Relaxed crystal structures

Mg3Mn5O4(BO3)4 (P1), relaxed in r2SCAN+U:
{"group": "P1", "cell": {"a": 3.191, "b": 9.284, "c": 9.379, "alpha": 90.12, "beta": 85.72, "gamma": 89.83}, "sites": [["Mg", "1a", 0, 0, 0], ["Mg", "1a", 0.003, 0.1344, 0.5006], ["Mg", "1a", 0.5131, 0.5002, 0.2928], ["Mn", "1a", 0.0148, 0.3774, 0.0182], ["Mn", "1a", 0.0182, 0.7555, 0.5119], ["Mn", "1a", 0.5027, 0.8811, 0.2784], ["Mn", "1a", 0.4998, 0.2534, 0.7788], ["Mn", "1a", 0.507, 0.6325, 0.793], ["B", "1a", 0.5308, 0.1844, 0.2352], ["B", "1a", 0.5325, 0.9506, 0.7329], ["B", "1a", 0.9849, 0.6856, 0.0639], ["B", "1a", 0.9871, 0.4473, 0.5554], ["O", "1a", 0.0171, 0.5563, 0.1376], ["O", "1a", 0.0217, 0.5776, 0.6289], ["O", "1a", 0.031, 0.2047, 0.9127], ["O", "1a", 0.0377, 0.9306, 0.4104], ["O", "1a", 0.4776, 0.4275, 0.8853], ["O", "1a", 0.4838, 0.7053, 0.3803], ["O", "1a", 0.4982, 0.0567, 0.1572], ["O", "1a", 0.4986, 0.0784, 0.6565], ["O", "1a", 0.5235, 0.9522, 0.8763], ["O", "1a", 0.5263, 0.1809, 0.378], ["O", "1a", 0.5624, 0.3149, 0.1614], ["O", "1a", 0.5699, 0.8218, 0.6563], ["O", "1a", 0.9577, 0.8165, 0.1366], ["O", "1a", 0.9561, 0.3194, 0.6327], ["O", "1a", 0.9903, 0.4484, 0.4124], ["O", "1a", 0.9847, 0.6861, 0.9209]]}

PbMnO3 (P63/mmc), relaxed in r2SCAN+U:
{"group": "P6_3/mmc", "cell": {"a": 5.508, "c": 9.146}, "sites": [["Pb", "2a", 0, 0, 0], ["Pb", "2c", "1/3", "2/3", 0.25], ["Mn", "4f", "1/3", "2/3", 0.6128], ["O", "6g", 0.5, 0, 0], ["O", "6h", 0.8161, 0.6322, 0.25]]}

MnPtO4 (P21212), relaxed in r2SCAN+U:
{"group": "P2_12_12", "cell": {"a": 4.384, "b": 4.544, "c": 6.027}, "sites": [["Mn", "2a", 0, 0, 0.121], ["Pt", "2a", 0, 0, 0.6292], ["O", "4c", 0.2761, 0.3283, 0.1129], ["O", "4c", 0.2789, 0.3416, 0.6353]]}

MnPtO4 (P21212), relaxed in r2SCAN+U:
{"group": "P2_12_12", "cell": {"a": 4.99, "b": 4.361, "c": 5.488}, "sites": [["Pt", "2a", 0, 0, 0.8907], ["Mn", "2b", 0, 0.5, 0.3966], ["O", "4c", 0.1655, 0.2588, 0.1503], ["O", "4c", 0.3207, 0.7385, 0.3704]]}

Mn2PtO6 (P-31m), relaxed in r2SCAN+U:
{"group": "P-31m", "cell": {"a": 4.826, "c": 4.264}, "sites": [["Pt", "1a", 0, 0, 0], ["Mn", "2d", "1/3", "2/3", 0.5], ["O", "6k", 0.3497, 0, 0.2583]]}

MnPtO4 (P21/c), relaxed in r2SCAN+U:
{"group": "P2_1/c", "cell": {"a": 5.994, "b": 4.65, "c": 9.219, "beta": 90.13}, "sites": [["Mn", "4e", 0.1216, 0.077, 0.134], ["Pt", "4e", 0.6292, 0.075, 0.1351], ["O", "4e", 0.1156, 0.7831, 0.9869], ["O", "4e", 0.6323, 0.7698, 0.9807], ["O", "4e", 0.11, 0.4086, 0.2576], ["O", "4e", 0.637, 0.4237, 0.2594]]}

MnPtO4 (Pnc2), relaxed in r2SCAN+U:
{"group": "Pnc2", "cell": {"a": 5.012, "b": 4.363, "c": 5.447}, "sites": [["Pt", "2a", 0, 0, 0.145], ["Mn", "2b", 0.5, 0, 0.8556], ["O", "4c", 0.1883, 0.2606, 0.3921], ["O", "4c", 0.34, 0.7394, 0.6113]]}

Mn2PtO6 (Pbcn), relaxed in r2SCAN+U:
{"group": "Pbcn", "cell": {"a": 4.335, "b": 16.25, "c": 4.932}, "sites": [["Mn", "4c", 0, 0.0476, 0.25], ["Pt", "4c", 0, 0.3814, 0.25], ["Mn", "4c", 0, 0.7142, 0.25], ["O", "8d", 0.2598, 0.1297, 0.4074], ["O", "8d", 0.2691, 0.4655, 0.4288], ["O", "8d", 0.26, 0.7933, 0.4292]]}

Mn2PdO6 (P-31m), relaxed in r2SCAN+U:
{"group": "P-31m", "cell": {"a": 4.834, "c": 4.241}, "sites": [["Pd", "1a", 0, 0, 0], ["Mn", "2d", "1/3", "2/3", 0.5], ["O", "6k", 0.3523, 0, 0.2575]]}

Mn2PtO6 (P21212), relaxed in r2SCAN+U:
{"group": "P2_12_12", "cell": {"a": 4.369, "b": 4.506, "c": 8.911}, "sites": [["Pt", "2a", 0, 0, 0.0876], ["Mn", "2a", 0, 0, 0.4211], ["Mn", "2a", 0, 0, 0.7419], ["O", "4c", 0.2839, 0.3388, 0.0921], ["O", "4c", 0.2887, 0.3211, 0.4189], ["O", "4c", 0.2823, 0.3222, 0.7374]]}
